Relaxed structures: amorphous SiO2/HfO2 with an oxide layer of 75% Ra and 25% Nd

Each slab has the added oxide between SiO2 below and HfO2 above. Learned potentials melted, quenched and relaxed it. DFT then relaxed only its middle, for up to 12 steps.

A slab (Hf24Nd2O105Ra6Si24), relaxed in r2SCAN:
161
Lattice="10.5 0 0 0 10.5 0 0 0 30" pbc="T T F"
O 6.786 10.088 5.371
O 1.712 0.873 5.499
O 9.535 0.22 5.576
O 4.285 0.281 5.564
O 4.627 8.132 5.63
O 7.779 2.079 5.93
O 3.583 2.873 5.923
O 4.343 5.45 5.878
O 2.183 6.984 5.946
Si 5.308 9.598 5.981
Si 8.001 0.454 6.109
Si 3.167 1.306 6.132
Si 0.483 0.132 6.311
Si 3.774 6.914 6.342
O 9.868 6.897 6.255
O 8.024 4.979 6.522
O 0.832 9.074 6.584
Si 4.42 4.039 6.706
Si 0.841 7.464 6.733
Si 7.532 3.424 6.854
O 5.934 3.531 6.912
Si 8.569 6.41 7.144
O 7.524 7.674 7.386
O 5.565 9.463 7.578
O 7.997 10.326 7.638
O 3.092 1.121 7.737
O 0.487 0.898 7.758
O 3.866 6.94 7.986
Si 7.041 9.083 8.14
O 8.294 2.97 8.205
O 3.903 4.361 8.22
O 1.005 6.893 8.257
Si 1.804 0.98 8.702
O 9.058 6.115 8.655
Si 3.947 5.738 9.093
Si 10.327 6.828 9.362
O 1.685 2.475 9.569
Si 7.798 2.525 9.744
O 7.129 8.904 9.73
O 7.295 0.958 9.845
O 2.547 5.354 9.923
O 10.1 8.35 9.916
O 2.106 10.43 9.895
O 5.221 5.865 10.046
O 6.308 3.148 10.142
Si 2.324 3.791 10.438
O 4.497 1.022 10.492
O 9.035 2.671 10.726
O 10.415 5.94 10.704
Si 7.359 10.157 10.741
O 3.805 3.451 10.935
Si 5.081 2.466 11.01
Si 3.232 0.193 11.15
O 7.686 5.777 11.063
Si 6.101 5.963 11.418
O 8.874 10.122 11.39
Si 9.873 8.812 11.473
O 1.253 3.834 11.671
Si 9.129 6.007 11.717
O 3.842 9.28 11.706
Nd 0.192 1.492 11.774
O 5.818 7.461 11.912
O 6.375 10.004 11.998
O 2.446 1.056 12.236
O 9.154 7.566 12.258
O 0.608 9.38 12.283
Si 5.248 8.862 12.478
O 5.513 2.34 12.564
O 5.816 4.963 12.631
O 9.552 5.019 12.902
Si 0.542 4.308 13.114
O 0.164 2.824 13.66
Si 5.704 3.635 13.652
O 1.403 5.314 13.997
Nd 1.276 7.779 14.022
O 5.262 8.838 14.049
O 7.05 3.256 14.427
O 4.368 3.827 14.497
Ra 6.804 0.527 14.768
Ra 2.568 1.97 14.934
O 10.047 7.968 15.163
Ra 7.471 7.166 15.384
O 2.696 8.487 15.629
O 4.544 0.653 15.713
Ra 9.11 3.608 16.122
Ra 3.639 5.628 16.367
O 6.15 8.986 16.642
Hf 4.19 9.482 16.635
O 0.454 1.665 16.655
O 6.236 5.34 16.695
Ra 0.6 8.718 17.54
O 4.329 7.876 18.075
O 2.378 0.208 18.225
O 9.82 6.358 18.26
O 4.926 0.036 18.443
O 7.573 3.246 18.425
O 2.281 3.606 18.381
O 2.087 6.647 18.399
Hf 1.081 1.863 18.489
O 5.024 3.273 18.456
O 10.25 3.568 18.535
Hf 6.316 4.977 18.6
O 7.162 6.971 18.633
O 7.486 10.488 18.558
Hf 6.159 8.757 18.817
Hf 6.143 1.648 19.001
Hf 0.841 5.209 19.057
O 4.632 5.431 19.647
O 9.999 1.368 19.694
O 9.808 8.679 19.797
Hf 3.426 7.169 19.894
Hf 8.868 3.407 20.049
Hf 3.597 3.492 19.987
Hf 8.774 6.904 19.952
Hf 3.46 10.452 20.007
Hf 8.78 10.327 20.111
O 4.763 8.765 20.318
O 4.744 1.69 20.398
O 2.22 1.79 20.402
O 7.487 5.038 20.377
O 2.22 8.782 20.439
O 7.509 1.741 20.535
O 2.263 5.167 20.548
O 9.984 5.205 20.533
O 7.41 8.707 20.526
O 3.369 3.461 22.148
O 8.62 3.457 22.144
O 3.37 6.96 22.146
O 8.619 6.956 22.145
O 3.369 10.458 22.147
O 8.618 10.456 22.145
O 0.841 3.457 22.343
O 6.092 3.456 22.341
O 0.841 6.959 22.341
O 6.09 6.956 22.34
O 0.841 10.459 22.342
O 6.09 10.457 22.34
Hf 1.953 1.708 22.631
Hf 7.203 1.707 22.627
Hf 1.954 5.21 22.631
Hf 7.205 5.207 22.627
Hf 1.955 8.709 22.63
Hf 7.203 8.707 22.627
Hf 4.618 3.457 23.732
Hf 9.866 3.456 23.73
Hf 4.617 6.956 23.73
Hf 9.866 6.956 23.73
Hf 4.618 10.456 23.731
Hf 9.868 10.456 23.731
O 3.32 1.71 24.105
O 8.569 1.709 24.102
O 3.32 5.213 24.106
O 8.57 5.208 24.103
O 3.32 8.71 24.106
O 8.57 8.707 24.102
O 0.512 1.706 24.154
O 5.762 1.706 24.153
O 0.511 5.207 24.152
O 5.762 5.206 24.152
O 0.512 8.707 24.154
O 5.763 8.706 24.15

A slab (Hf24Nd2O105Ra6Si24), relaxed in r2SCAN:
161
Lattice="10.5 0 0 0 10.5 0 0 0 30" pbc="T T F"
O 10.209 9.089 5.466
O 5.078 9.391 5.531
O 7.659 10.104 5.457
O 9.969 1.146 5.554
O 5.818 1.536 5.571
O 4.571 6.675 5.647
O 2.568 8.235 5.667
O 1.618 2.688 5.817
Si 6.171 0 6.032
O 4.926 4.071 6.018
Si 9.177 10.267 5.987
O 2.42 5.132 6.058
Si 4.148 8.184 6.121
O 7.561 3.459 6.206
Si 1.2 8.951 6.181
O 1.77 10.483 6.192
Si 0.911 1.338 6.323
Si 6.017 2.934 6.411
Si 4.015 5.354 6.436
Si 1.333 4.062 6.651
O 10.188 4.301 6.658
Si 8.727 3.839 7.295
O 0.701 8.116 7.485
O 9.097 10.41 7.627
O 6.209 0.022 7.662
O 4.386 8.223 7.744
O 0.667 1.459 7.923
O 5.759 2.565 7.981
O 4.184 5.686 8.044
O 1.819 3.884 8.173
O 8.077 5.046 8.156
O 8.884 2.545 8.269
Si 9.695 1.157 8.513
Si 5.887 1.155 8.772
Si 4.749 7.035 8.804
O 6.361 6.863 9.014
Si 0.97 7.788 9.02
O 1.469 6.208 9.298
Si 7.391 5.682 9.43
Si 1.695 4.59 9.618
O 4.531 1.521 9.699
O 10.057 8.091 9.838
O 2.083 8.669 9.812
O 6.989 0.946 9.946
O 9.905 0.845 10.056
O 6.501 4.497 10.061
O 3.044 3.893 10.248
O 4.203 7.21 10.284
O 8.58 6.116 10.425
O 0.503 4.115 10.615
Si 3.919 2.641 10.749
Si 8.917 7.625 10.954
Si 3.14 8.268 10.984
O 4.1 9.573 11.219
O 7.512 8.263 11.35
Si 9.896 0.819 11.649
Si 7.069 1.197 11.561
Si 6.471 4.05 11.604
O 3.248 1.575 11.814
O 4.971 3.423 11.755
O 7.405 2.76 11.865
O 8.388 0.498 12.155
Si 0.431 3.761 12.237
O 0.235 10.056 12.202
Si 4.154 0.282 12.285
O 5.74 0.707 12.34
O 10.415 2.167 12.365
O 2.946 7.582 12.386
O 6.858 5.321 12.493
O 9.743 7.577 12.45
Nd 5.599 7.312 12.652
O 1.827 3.988 12.943
O 9.782 4.609 13.005
Si 10.23 8.931 13.274
O 3.713 10.361 13.761
Hf 8.515 5.827 13.968
O 4.711 5.805 14.185
O 1.049 8.67 14.199
Ra 3.789 2.944 14.387
O 9.187 9.475 14.383
Ra 2.003 6.143 14.473
O 6.981 7.211 14.523
O 1.659 1.492 14.926
Hf 2.133 10.148 15.139
Nd 9.742 1.517 15.178
O 7.587 4.622 15.172
O 9.751 6.63 15.263
O 7.376 1.613 15.777
Hf 5.919 5.912 15.755
Hf 9.951 8.496 16.158
O 5.337 4.007 16.39
O 0.367 10.334 16.359
O 3.41 9.573 16.526
O 2.344 4.119 16.687
O 9.422 3.077 16.773
Hf 7.422 3.256 16.839
O 4.361 6.65 16.827
O 1.157 7.711 16.943
Ra 6.23 9.948 16.982
O 8.545 8.684 17.438
Hf 3.894 4.602 17.732
O 7.126 5.463 17.716
Hf 2.971 8.012 17.834
Ra 0.07 5.216 17.953
Ra 1.669 1.494 18.584
O 6.916 2.318 18.635
O 4.095 2.831 18.708
O 2.579 6.084 18.692
O 4.661 8.57 18.995
O 2.163 9.377 19.186
O 4.905 5.31 19.526
O 9.699 1.244 19.685
Hf 6.939 5.513 19.713
O 8.721 4.328 19.758
Ra 8.989 9.158 20.045
Hf 5.264 2.133 20.186
Hf 8.311 2.424 20.226
O 3.84 0.736 20.485
Hf 3.673 9.259 20.505
Hf 3.225 5.676 20.571
O 7.088 7.257 20.628
O 6.822 0.829 20.72
O 2 4.172 20.73
O 6.489 3.748 20.817
O 2.602 7.527 20.97
O 0.024 2.274 22.384
O 5.275 2.276 22.389
O 0.029 5.777 22.387
O 5.278 5.775 22.388
O 0.027 9.279 22.387
O 5.278 9.278 22.389
O 2.553 2.276 22.587
O 7.803 2.275 22.584
O 2.557 5.774 22.585
O 7.806 5.776 22.582
O 2.556 9.276 22.585
O 7.804 9.276 22.591
Hf 1.442 0.525 22.87
Hf 6.692 0.525 22.874
Hf 1.442 4.026 22.871
Hf 6.692 4.025 22.871
Hf 1.444 7.525 22.871
Hf 6.693 7.525 22.873
Hf 4.028 2.275 23.976
Hf 9.279 2.274 23.972
Hf 4.03 5.774 23.975
Hf 9.279 5.774 23.972
Hf 4.03 9.276 23.974
Hf 9.282 9.274 23.976
O 0.077 0.526 24.344
O 5.326 0.527 24.346
O 0.075 4.025 24.342
O 5.325 4.024 24.345
O 0.077 7.527 24.343
O 5.326 7.524 24.345
O 2.884 0.526 24.398
O 8.136 0.527 24.4
O 2.883 4.026 24.4
O 8.134 4.026 24.395
O 2.886 7.526 24.397
O 8.135 7.523 24.399

A slab (Hf24Nd2O105Ra6Si24), relaxed in r2SCAN:
161
Lattice="10.5 0 0 0 10.5 0 0 0 30" pbc="T T F"
O 7.376 3.233 5.171
O 6.539 0.26 5.579
Si 7.037 1.801 5.956
O 9.09 5.178 6.071
O 6.461 5.6 6.125
Si 7.638 4.477 6.212
O 8.537 1.467 6.484
O 10.352 9.984 6.541
O 4.227 7.091 6.585
O 6.605 8.215 6.644
O 5.668 2.308 6.696
O 0.634 2.072 6.764
O 10.481 7.232 6.799
Si 6.073 9.755 6.796
O 4.453 9.65 6.933
Si 5.798 6.813 6.954
Si 9.944 0.983 7.071
O 2.06 8.692 7.066
O 3.15 3.108 7.161
O 0.946 4.693 7.173
Si 10.15 5.696 7.197
Si 0.469 8.68 7.316
Si 3.575 8.362 7.403
Si 1.544 3.213 7.502
O 7.687 3.846 7.71
Si 4.573 2.698 7.822
O 6.627 10.364 8.211
O 5.784 6.479 8.561
O 9.738 0.863 8.671
O 5.279 3.87 8.736
O 9.519 5.755 8.69
O 4.537 1.378 8.778
O 0.088 8.867 8.898
O 3.736 7.984 8.992
O 1.504 2.949 9.09
Si 6.876 3.673 9.094
Si 5.978 0.838 9.343
O 7.011 2.093 9.463
Si 4.651 6.828 9.705
Si 9.888 10.065 9.719
O 7.831 4.503 10.16
Si 9.223 5.378 10.196
O 3.763 5.605 10.3
Si 1.174 3.485 10.609
O 8.681 9.32 10.551
O 0.141 4.743 10.68
O 5.654 0.473 10.898
O 0.471 10.487 10.851
O 5.197 7.733 10.952
O 9.197 6.719 11.071
O 4.912 3.044 11.278
O 0.23 2.458 11.428
O 2.516 3.778 11.434
Si 4.175 4.497 11.547
O 5.767 5.364 11.69
Si 8.79 8.158 11.76
Ra 3.132 9.668 11.848
Si 5.508 1.744 12.034
Si 0.15 1.007 12.106
Si 5.968 6.894 12.148
O 7.336 7.709 12.348
O 6.955 2.123 12.645
O 9.181 0.699 12.704
O 9.777 8.477 12.967
O 1.336 0.819 13.145
O 4.467 1.175 13.116
O 3.834 4.73 13.181
Si 7.861 1.171 13.626
O 5.247 7.035 13.58
Ra 0.693 6.22 13.773
O 6.916 10.387 13.982
Si 4.467 5.765 14.338
Nd 2.514 2.563 14.409
O 3.48 9.32 14.371
O 3.127 6.508 14.836
O 8.53 1.803 14.909
Hf 5.135 10.387 15.036
Nd 10.167 10.066 15.097
O 5.45 5.069 15.345
O 1.006 8.249 15.404
O 3.878 1.331 15.634
O 1.368 4.555 15.624
O 1.103 1.27 15.763
Hf 2.917 8.219 15.913
Ra 7.242 7.242 16.014
O 4.958 8.632 16.351
O 5.95 0.348 16.769
O 8.835 9.451 16.827
O 2.992 3.254 16.922
Ra 9.607 3.034 17.045
Si 2.157 4.668 17.088
Ra 5.794 3.044 17.199
Hf 2.453 1.213 17.288
O 8.79 5.606 17.34
O 2.794 9.659 17.436
O 3.152 5.927 17.557
Hf 4.878 9.798 18.139
O 1.036 4.667 18.274
O 1.061 1.876 18.418
O 6.362 6.595 18.548
O 8.062 1.348 18.616
O 4.068 1.135 18.683
Hf 8.655 9.892 18.742
Hf 8.195 5.745 19.134
O 0.089 10.079 19.096
O 7.464 3.912 19.297
O 6.512 9.726 19.289
O 4.415 3.883 19.41
O 4.435 8.094 19.397
Hf 4.205 5.826 19.472
O 8.323 7.925 19.58
Hf 0.579 1.288 20.239
O 9.873 3 20.191
Hf 6.403 7.929 20.191
Ra 1.657 8.372 20.169
Hf 0.779 4.466 20.271
Hf 7.816 2.253 20.376
Hf 3.933 2.197 20.45
O 9.652 5.702 20.619
O 2.482 5.79 20.603
O 2.044 2.957 20.658
O 2.423 0.503 20.798
O 5.884 1.64 20.796
O 5.731 6.106 20.848
O 9.161 0.646 20.856
O 0.607 4.335 22.43
O 4.101 4.335 22.428
O 7.604 4.34 22.424
O 0.602 9.586 22.426
O 4.11 9.587 22.424
O 7.6 9.588 22.427
O 0.603 1.611 22.626
O 4.106 1.611 22.62
O 7.604 1.616 22.611
O 0.607 6.861 22.622
O 4.104 6.863 22.618
O 7.603 6.863 22.619
Hf 2.353 0.498 22.909
Hf 5.856 0.495 22.909
Hf 9.351 0.498 22.91
Hf 2.355 5.746 22.914
Hf 5.853 5.747 22.909
Hf 9.354 5.749 22.909
Hf 0.604 3.084 24.014
Hf 4.106 3.08 24.011
Hf 7.604 3.082 24.006
Hf 0.604 8.332 24.01
Hf 4.106 8.332 24.009
Hf 7.603 8.333 24.011
O 2.356 1.933 24.437
O 5.859 1.931 24.434
O 9.349 1.934 24.437
O 2.353 4.374 24.388
O 5.852 4.373 24.38
O 9.352 4.376 24.381
O 2.356 7.184 24.437
O 5.853 7.182 24.436
O 9.354 7.184 24.435
O 2.354 9.625 24.378
O 5.853 9.624 24.385
O 9.349 9.625 24.382

A slab (Hf24Nd2O105Ra6Si24), relaxed in r2SCAN:
161
Lattice="10.5 0 0 0 10.5 0 0 0 30" pbc="T T F"
O 6.931 1.698 5.255
O 6.355 4.455 5.484
O 7.755 9.486 5.479
O 8.863 3.273 5.604
O 6.727 7.056 5.754
O 9.401 7.14 5.842
Si 7.271 3.165 5.899
Si 6.895 0.259 6.056
O 0.881 2.665 6.092
Si 8.002 7.991 6.141
O 5.298 10.439 6.059
O 4.234 6.1 6.169
Si 5.842 5.8 6.3
O 1.516 6.285 6.308
O 3.029 1.208 6.677
Si 10.006 3.238 6.741
O 3.01 3.944 6.699
Si 10.464 6.344 6.848
Si 2.876 5.554 6.893
Si 2.219 2.569 7.011
O 10.113 4.796 7.187
Si 4.367 0.51 7.262
O 7.133 3.147 7.512
O 7.339 0.576 7.615
O 8.03 8.326 7.725
O 6.109 5.636 7.887
O 9.803 2.257 8.059
O 5.075 1.674 8.165
O 4.183 9.731 8.224
O 10.271 7.116 8.272
Si 6.678 1.872 8.382
O 2.779 5.827 8.492
O 1.797 2.549 8.591
Si 8.895 7.682 8.93
Si 0.358 2.001 9.229
Si 6.371 6.34 9.312
O 5.464 7.697 9.42
O 0.394 0.436 9.619
O 7.945 6.609 9.614
Si 4.823 9.176 9.623
O 6.963 2.03 9.948
O 9.332 8.81 9.992
Si 2.549 5.574 10.096
O 5.961 10.172 10.215
O 1.197 4.779 10.445
O 6.097 5.26 10.447
O 10.178 2.786 10.468
O 2.364 7.028 10.713
Si 10.33 9.865 10.691
O 3.73 9.204 10.812
Si 6.245 1.051 11.027
O 3.688 4.829 10.992
O 1.116 9.141 11.343
Si 0.531 3.712 11.463
Si 2.538 8.376 11.534
Si 5.121 5.183 11.717
O 4.91 1.63 11.75
O 9.598 10.48 11.982
O 1.56 2.661 12.133
O 7.218 0.81 12.257
O 5.733 3.951 12.64
O 10.182 4.478 12.623
O 5.111 6.466 12.649
Si 8.371 0.056 13.117
Si 5.023 2.558 13.133
O 2.779 8.242 13.103
O 7.83 9.096 13.532
O 3.573 3.138 13.635
Si 2.103 2.409 13.652
Ra 5.135 9.495 13.879
O 2.207 0.905 14.117
Ra 0.547 9.356 14.135
Ra 7.478 6.215 14.152
O 5.633 1.697 14.305
Si 10.387 4.47 14.273
O 9.001 0.871 14.36
O 1.236 3.55 14.509
Ra 3.115 5.846 14.531
O 0.223 6.006 14.739
O 9.109 3.938 15.068
O 5.376 6.133 15.802
O 8.697 7.412 16.252
Nd 9.4 2.007 16.434
O 1.331 8.132 16.415
O 1.125 1.894 16.636
Hf 0.028 6.747 16.727
Ra 5.031 1.623 16.82
O 6.291 9.346 16.899
O 3.469 4.236 16.951
O 9.363 10.26 17.198
O 0.533 4.972 17.461
Hf 8.088 8.803 17.546
O 3.704 9.746 17.458
Nd 1.535 10.265 17.544
Hf 5.058 5.469 17.565
Hf 1.871 3.466 17.855
O 6.227 3.848 17.863
O 6.437 6.917 18.333
O 3.808 7.001 18.514
Hf 5.034 8.744 18.489
O 2.955 1.805 18.633
O 9.945 7.741 18.578
O 10.374 2.471 18.804
O 6.892 1.505 18.941
O 7.006 9.017 19.417
O 2.376 4.636 19.578
Hf 6.519 3.438 19.779
O 1.016 10.158 19.803
O 7.754 4.927 20.04
O 5.158 5.062 20.017
O 4.813 10.247 19.991
Ra 10.28 4.924 20.23
Hf 3.374 6.157 20.316
Hf 6.817 6.681 20.301
Hf 10.333 8.526 20.336
Hf 7.004 0.292 20.436
Hf 3.438 1.185 20.416
Hf 10.268 1.301 20.36
O 8.997 10.157 20.446
O 1.527 7.4 20.843
O 8.415 2.201 20.934
O 5.057 2.285 20.881
O 5.021 7.505 20.897
O 1.573 2.068 20.996
O 8.646 7.446 20.956
O 3.305 0.918 22.562
O 6.808 0.919 22.561
O 10.303 0.912 22.559
O 3.299 6.167 22.559
O 6.806 6.169 22.557
O 10.308 6.162 22.557
O 6.805 3.445 22.748
O 6.805 8.695 22.748
O 3.306 3.443 22.75
O 10.305 3.438 22.753
O 3.305 8.693 22.751
O 10.306 8.69 22.75
Hf 1.555 2.325 23.042
Hf 5.055 2.328 23.043
Hf 8.554 2.325 23.044
Hf 1.554 7.573 23.044
Hf 5.053 7.579 23.04
Hf 8.554 7.576 23.038
Hf 3.304 4.911 24.141
Hf 6.805 4.912 24.139
Hf 10.305 4.91 24.142
Hf 3.305 10.16 24.143
Hf 6.806 10.161 24.142
Hf 10.305 10.159 24.142
O 1.553 0.95 24.514
O 5.055 0.953 24.513
O 8.555 0.952 24.518
O 1.552 6.201 24.518
O 5.053 6.203 24.509
O 8.554 6.204 24.51
O 1.556 3.76 24.568
O 5.056 3.762 24.568
O 8.552 3.762 24.568
O 1.555 9.009 24.57
O 5.056 9.011 24.57
O 8.554 9.011 24.565

A slab (Hf24Nd2O105Ra6Si24), relaxed in r2SCAN:
161
Lattice="10.5 0 0 0 10.5 0 0 0 30" pbc="T T F"
O 0.493 5.216 5.35
O 2.573 7.153 5.538
O 10.473 7.84 5.793
O 10.097 2.412 5.953
Si 1.056 6.641 5.975
O 5.292 7.533 6.057
O 3.752 9.564 6.09
O 7.954 8.522 6.203
Si 0.107 3.94 6.342
O 7.368 5.939 6.418
Si 3.743 7.962 6.39
O 5.491 1.182 6.556
Si 6.806 7.455 6.673
Si 9.496 8.738 6.745
O 10.063 10.273 6.68
O 2.925 1.389 6.829
Si 4.159 0.345 6.982
O 1.523 3.655 7.046
O 8.011 1.134 7.09
Si 9.605 1.288 7.062
O 6.892 3.44 7.21
O 9.396 4.462 7.28
Si 7.82 4.749 7.443
Si 6.64 1.864 7.487
O 1.114 6.364 7.567
Si 2.595 2.684 7.719
O 3.906 3.559 8.039
O 3.295 7.754 7.954
O 6.683 7.696 8.285
O 9.544 8.254 8.306
O 5.128 5.672 8.507
O 4.412 10.347 8.518
O 10.08 1.79 8.556
Si 2.109 6.927 8.699
O 7.615 5.301 8.961
O 6.284 1.548 9.053
O 2.072 2.208 9.156
Si 4.027 4.717 9.16
Si 6.416 6.373 9.169
O 2.733 5.641 9.464
Si 0.585 2.541 9.663
O 1.199 7.89 9.686
Si 5.425 0.297 9.755
O 10.467 3.983 9.83
Si 10.097 8.268 9.817
O 6.636 9.775 10.167
O 9.495 9.727 10.258
Nd 8.415 3.053 10.393
O 4.556 4.052 10.533
O 6.176 6.679 10.701
O 9.407 7.266 10.909
O 4.54 0.787 10.997
O 0.173 1.793 11.04
Si 8.059 10.061 10.993
O 7.99 1.091 11.399
O 6.956 3.823 11.755
Si 5.382 3.924 11.943
O 2.411 1.944 12.236
Si 6.047 6.672 12.333
O 8.105 9.085 12.319
Si 3.905 1.345 12.433
Si 8.819 7.599 12.417
Si 0.812 1.912 12.56
O 4.816 2.675 12.793
O 5.193 5.32 12.784
O 7.616 6.584 12.835
O 5.216 7.886 12.864
O 0.266 3.356 13.177
O 0.278 0.739 13.459
O 10.03 7.553 13.471
O 3.955 0.268 13.59
Ra 8.078 1.235 14.145
Si 0.264 3.779 14.798
Nd 5.034 9.052 14.768
O -0.001 5.413 14.893
Ra 3.278 5.828 15.005
Si 10.284 7.043 15.034
O 1.749 3.4 15.333
Ra 1.648 0.061 15.547
O 9.531 3.068 15.539
O 1.128 7.662 15.671
O 8.947 7.488 15.838
O 6.608 10.133 15.888
O 5.608 7.076 15.982
O 9.506 0.222 16.217
O 3.493 8.552 16.473
O 7.274 2.332 16.566
Ra 7.476 5.191 16.652
O 3.941 1.504 16.751
Hf 8.661 9.1 17.148
Hf 2.635 2.976 17.247
O 3.571 4.604 17.191
Hf 5.885 1.055 17.315
Hf 9.164 1.868 17.402
O 0.548 2.794 17.697
Hf 5.172 7.872 17.799
Hf 1.917 7.99 17.836
O 10.297 8.632 18.08
O 7.755 0.332 18.237
O 7.261 8.134 18.3
O 5.349 9.873 18.521
O 5.861 6.041 18.646
O 1.196 6.231 18.551
O 1.921 9.721 18.783
O 5.729 2.44 18.862
O 3.568 7.46 18.855
O 10.094 0.89 18.977
O 8.751 3.046 19.178
O 2.511 2.732 19.265
O 8.827 5.973 19.409
Hf 0.559 2.578 19.773
Hf 7.105 9.675 19.889
Ra 3.651 5.109 20.029
Hf 0.215 9.764 20.005
Hf 7.077 6.381 20.106
Hf 7.096 2.744 20.177
Hf 0.113 6.237 20.162
O 8.865 9.055 20.239
Ra 3.707 0.497 20.311
O 0.835 4.456 20.744
O 6.513 4.548 20.825
O 0.949 7.949 20.804
O 6.265 8.051 20.817
O 6.643 0.913 20.858
O 1.11 0.962 20.885
O 4.913 2.748 22.481
O 10.165 2.743 22.471
O 4.913 6.244 22.481
O 10.162 6.242 22.472
O 4.913 9.744 22.479
O 10.164 9.741 22.475
O 2.194 2.739 22.675
O 7.444 2.74 22.666
O 2.193 6.242 22.677
O 7.44 6.238 22.673
O 2.193 9.741 22.678
O 7.443 9.74 22.665
Hf 1.081 0.99 22.96
Hf 6.328 0.99 22.956
Hf 1.081 4.49 22.957
Hf 6.326 4.488 22.964
Hf 1.08 7.99 22.96
Hf 6.328 7.99 22.959
Hf 3.666 2.74 24.067
Hf 8.916 2.738 24.056
Hf 3.666 6.241 24.068
Hf 8.917 6.237 24.058
Hf 3.667 9.74 24.066
Hf 8.914 9.738 24.057
O 4.963 0.994 24.433
O 10.211 0.993 24.431
O 4.963 4.491 24.443
O 10.212 4.488 24.428
O 4.965 7.993 24.437
O 10.213 7.987 24.431
O 2.521 0.991 24.492
O 7.77 0.988 24.48
O 2.52 4.491 24.487
O 7.771 4.486 24.486
O 2.522 7.991 24.491
O 7.771 7.991 24.48

A slab (Hf24Nd2O105Ra6Si24), relaxed in r2SCAN:
161
Lattice="10.5 0 0 0 10.5 0 0 0 30" pbc="T T F"
O 1.396 0.926 5.266
O 4.021 1.155 5.308
O 2.792 8.955 5.313
O 6.609 2.054 5.462
O 0.823 3.657 5.572
Si 2.76 0.124 5.727
O 9.337 1.757 5.714
O 4.731 3.863 5.837
O 4.261 6.503 5.763
Si 0.438 2.083 5.957
Si 5.057 2.26 5.994
Si 2.963 7.455 6.144
O 1.676 6.366 6.161
O 9.622 5.495 6.373
Si 7.914 2.068 6.467
Si 0.707 5.04 6.51
Si 5.08 5.308 6.562
O 6.716 5.609 6.574
Si 8.201 5.135 7.143
O 8.079 3.522 7.171
O 2.84 0.066 7.346
O 0.707 1.94 7.539
O 5.08 1.998 7.607
O 3.342 8.028 7.621
O 7.493 1.018 7.658
O 5.368 9.921 7.921
O 1.086 4.467 8.023
O 4.499 5.243 8.091
Si 3.788 9.513 8.114
Si 6.01 0.874 8.336
O 8.447 5.785 8.6
Si 0.792 3.009 8.741
O 9.79 3.103 9.399
Si 4.836 4.867 9.687
O 3.442 9.667 9.681
O 6.229 0.979 9.907
O 1.823 2.732 9.926
O 5.552 3.418 9.952
Si 8.799 6.378 10.05
O 10.266 7.075 10.021
O 5.922 5.909 10.267
O 3.529 4.925 10.642
O 2.356 7.493 10.645
O 7.763 7.511 10.617
Si 6.252 2.288 10.878
Si 9.191 3.483 10.851
Si 3.495 8.628 10.909
O 8.838 5.06 11.037
O 5.02 8.155 11.095
O 7.825 2.683 11.222
Si 0.818 7.497 11.177
Si 6.28 7.11 11.297
Si 1.455 2.579 11.495
O 0.515 9.062 11.625
O 1.533 1.019 11.81
O 10.419 3.064 11.858
O 5.601 1.681 12.197
Si 3.6 4.649 12.283
O 3.019 9.394 12.273
O 0.554 6.511 12.43
O 2.459 3.396 12.461
Si 1.531 10.048 12.485
O 5.05 4.348 12.778
O 6.559 7.024 12.857
O 2.956 5.896 13.115
Ra 8.464 9.58 13.14
Si 5.264 1.149 13.706
Si 1.506 6.318 13.789
O 0.901 10.303 13.924
O 3.706 1.014 14.027
O 6.133 10.344 14.098
Ra 7.235 4.772 14.198
O 1.709 7.756 14.457
Ra 4.497 8.247 14.641
O 5.895 2.342 14.686
Nd 1.845 2.169 14.823
O 0.96 5.161 14.762
O 9.424 8.244 15.062
O 8.826 0.91 15.514
Hf 0.675 9.161 15.741
O 3.601 3.094 16.01
Si 5.119 2.483 16.111
O 3.861 6.183 16.237
O 1.171 0.638 16.322
O 0.098 3.099 16.289
O 8.804 5.617 16.44
O 6.943 8.22 16.649
Nd 7.096 0.023 16.691
Hf 0.202 5.074 16.743
O 2.426 8.988 16.665
O 5.905 3.73 16.843
O 5.114 1.112 16.906
Hf 8.82 7.617 16.928
Hf 9.944 1.349 17.1
O 0.56 7.158 17.099
Hf 4.126 4.634 17.417
O 9.741 9.539 17.37
Hf 2.76 7.29 17.558
O 2.124 5.002 17.766
O 4.495 8.4 17.868
O 8.199 1.478 18.283
Ra 3.26 0.167 18.62
O 0.687 1.885 18.802
O 10.315 4.692 18.788
O 4.967 5.868 18.767
O 8.066 7.119 18.826
Hf 6.173 8.002 18.843
O 3.566 3.262 18.991
Ra 7.647 4.357 19.063
O 6.752 9.875 19.096
Hf 1.5 3.793 19.406
O 2.552 7.322 19.544
Hf 7.592 0.932 20.22
Ra 10.483 7.769 20.262
O 5.643 1.688 20.468
Hf 3.993 6.33 20.545
O 5.3 7.776 20.646
Hf 0.283 1.118 20.662
O 9.007 2.311 20.673
O 2.003 2.352 20.915
Hf 4.076 2.8 20.893
O 2.234 4.931 20.936
O 1.559 10.074 20.91
O 9.092 10.194 20.954
O 5.149 4.544 21.055
O 0.222 0.937 22.666
O 3.732 0.937 22.668
O 7.222 0.938 22.669
O 0.227 6.188 22.665
O 3.73 6.186 22.667
O 7.224 6.188 22.667
O 0.227 3.657 22.855
O 3.729 3.656 22.857
O 7.231 3.658 22.859
O 0.222 8.909 22.869
O 3.726 8.908 22.866
O 7.22 8.907 22.867
Hf 1.978 4.771 23.143
Hf 5.479 4.774 23.143
Hf 8.978 4.772 23.145
Hf 1.974 10.019 23.15
Hf 5.474 10.024 23.155
Hf 8.971 10.02 23.152
Hf 0.225 2.185 24.249
Hf 3.726 2.185 24.25
Hf 7.226 2.186 24.252
Hf 0.223 7.431 24.255
Hf 3.725 7.432 24.255
Hf 7.221 7.432 24.256
O 1.974 0.885 24.622
O 5.475 0.889 24.631
O 8.972 0.886 24.625
O 1.974 6.132 24.621
O 5.475 6.134 24.625
O 8.975 6.134 24.623
O 1.975 3.327 24.668
O 5.477 3.332 24.67
O 8.979 3.33 24.674
O 1.974 8.575 24.678
O 5.471 8.579 24.684
O 8.97 8.576 24.679
